Relaxed crystal structures

CuGaSe2 (P-4m2), relaxed in r2SCAN:
{"group": "P-4m2", "cell": {"a": 3.927, "c": 5.65}, "sites": [["Cu", "1a", 0, 0, 0], ["Ga", "1c", 0.5, 0.5, 0.5], ["Se", "2g", 0, 0.5, 0.2428]]}

CuGaSe2 (Pna21), relaxed in r2SCAN:
{"group": "Pna2_1", "cell": {"a": 6.801, "b": 7.897, "c": 6.504}, "sites": [["Ga", "4a", 0.0785, 0.1259, 0], ["Cu", "4a", 0.0882, 0.6254, 0.0046], ["Se", "4a", 0.0803, 0.1282, 0.375], ["Se", "4a", 0.0848, 0.6211, 0.3742]]}

Cu2ZnTiSe4 (I-4), relaxed in r2SCAN:
{"group": "I-4", "cell": {"a": 5.608, "c": 11.175}, "sites": [["Cu", "2a", 0, 0, 0], ["Ti", "2b", 0, 0, 0.5], ["Cu", "2c", 0, 0.5, 0.25], ["Zn", "2d", 0, 0.5, 0.75], ["Se", "8g", 0.2466, 0.2529, 0.1242]]}
